Relaxed structures: In0.375Al0.375Ga0.25P0.6875Sb0.3125/InAs0.875P0.125 on InP(001)

Each layer is strained to the substrate's lattice, and an alloy is one quasirandom cell.

Bulk In0.375Al0.375Ga0.25P0.6875Sb0.3125, strained in its (001) plane (6 Al, 4 Ga, 6 In, 11 P and 5 Sb atoms), relaxed in r2SCAN+rVV10:
32
Lattice="8.3226 0 0 0 8.3226 0 0 0 11.4699" pbc="T T T"
Ga 4.275 4.108 0.564
Ga 8.219 4.109 0.575
In 4.112 0.048 0.653
Al 0.033 0.056 0.662
P 6.236 4.098 1.88
P 6.337 0.048 1.972
Sb 2.101 4.055 2.038
P 1.975 0.205 2.069
In 6.239 6.19 3.292
In 2.083 6.431 3.429
In 6.246 2.12 3.536
Ga 2.08 1.982 3.658
P 0.097 2.148 4.98
P 4.076 2.055 5.044
Sb 8.29 6.157 5.1
Sb 4.199 6.271 5.148
Al 4.281 0.191 6.545
Al 0.199 3.966 6.495
Ga 3.994 3.994 6.49
In 8.208 0.162 6.554
Sb 6.256 4.02 7.85
P 6.136 0.17 8.014
P 2.074 4.088 7.994
Sb 2.168 8.318 8.101
In 6.241 6.334 9.386
Al 6.237 1.995 9.482
Al 2.071 2.212 9.489
Al 2.07 6.045 9.464
P 8.303 2.065 10.744
P 4.171 2.174 10.678
P 4.075 6.135 10.785
P 0.081 6.245 10.847

A superlattice of the two layers (7 Al, 21 As, 7 Ga, 34 In, 19 P and 8 Sb atoms), relaxed in r2SCAN:
96
Lattice="8.3226 0 0 0 8.3226 0 0 0 35.9648" pbc="T T T"
Ga 4.28 4.116 0.567
Ga 8.231 4.118 0.604
In 4.187 0.08 0.695
Al 8.31 0.089 0.729
P 6.237 4.092 1.899
Sb 2.115 4.075 2.048
P 6.346 0.078 2.081
P 1.995 0.228 2.057
In 6.239 6.178 3.321
In 2.09 6.458 3.43
In 6.248 2.156 3.597
Ga 2.09 1.998 3.662
P 0.114 2.159 4.999
P 4.069 2.068 5.067
Sb 8.304 6.157 5.106
Sb 4.193 6.274 5.16
Al 4.277 0.195 6.547
Al 0.207 3.973 6.506
Ga 3.989 4.002 6.503
In 8.211 0.163 6.556
Sb 6.256 4.021 7.849
P 6.134 0.167 8.006
P 2.076 4.091 7.997
Sb 2.171 8.314 8.102
In 6.234 6.335 9.38
Al 6.23 1.989 9.471
Al 2.072 2.214 9.475
Al 2.07 6.04 9.456
P 8.304 2.058 10.709
P 4.165 2.173 10.668
P 4.067 6.124 10.779
P 0.081 6.239 10.82
Ga 4.278 4.101 12.034
Ga 8.204 4.099 12.002
In 4.076 0.041 12.1
Al 0.044 0.051 12.088
P 6.335 0.044 13.341
P 6.25 4.088 13.342
P 1.95 0.185 13.546
Sb 2.069 4.03 13.464
In 6.269 6.228 14.691
In 6.256 2.054 14.947
In 2.042 6.379 14.874
Ga 2.04 1.997 15.122
P 4.089 2.037 16.396
P 0.045 2.054 16.451
Sb 4.215 6.244 16.501
Sb 8.254 6.204 16.568
In 4.176 0.142 18.091
In 8.295 0.131 18.105
In 4.179 3.983 18.063
In 8.289 3.966 18.133
As 2.078 0.044 19.64
As 2.092 4.085 19.64
P 6.218 4.064 19.614
As 6.232 0.067 19.681
In 2.082 6.229 21.142
In 6.233 6.171 21.08
In 2.076 2.065 21.274
In 6.239 2.128 21.255
As 4.175 6.226 22.701
As 8.303 6.226 22.695
As 4.164 2.083 22.81
As 8.314 2.088 22.825
In 0 4.2 24.345
In 4.161 4.185 24.329
In 4.17 8.289 24.312
In 8.314 8.28 24.327
As 2.09 4.188 25.898
As 6.233 4.186 25.904
As 2.091 8.3 25.891
As 6.233 8.3 25.898
In 2.09 2.089 27.439
In 6.238 2.08 27.44
In 2.134 6.24 27.495
In 6.197 6.247 27.496
As 0.002 2.095 29.004
As 4.166 2.101 29.027
As 0.005 6.245 28.993
P 4.166 6.235 29.021
In 4.153 8.28 30.524
In 4.208 4.219 30.578
In 8.287 4.182 30.571
In 0.024 8.322 30.55
As 2.073 4.202 32.099
P 6.262 4.215 32.093
As 2.094 8.306 32.132
As 6.246 8.301 32.072
In 6.274 2.125 33.532
In 2.062 2.109 33.64
In 2.055 6.237 33.731
In 6.286 6.233 33.663
As 4.209 2.167 35.094
As 8.286 2.07 35.199
As 4.194 6.188 35.231
As 8.31 6.289 35.349
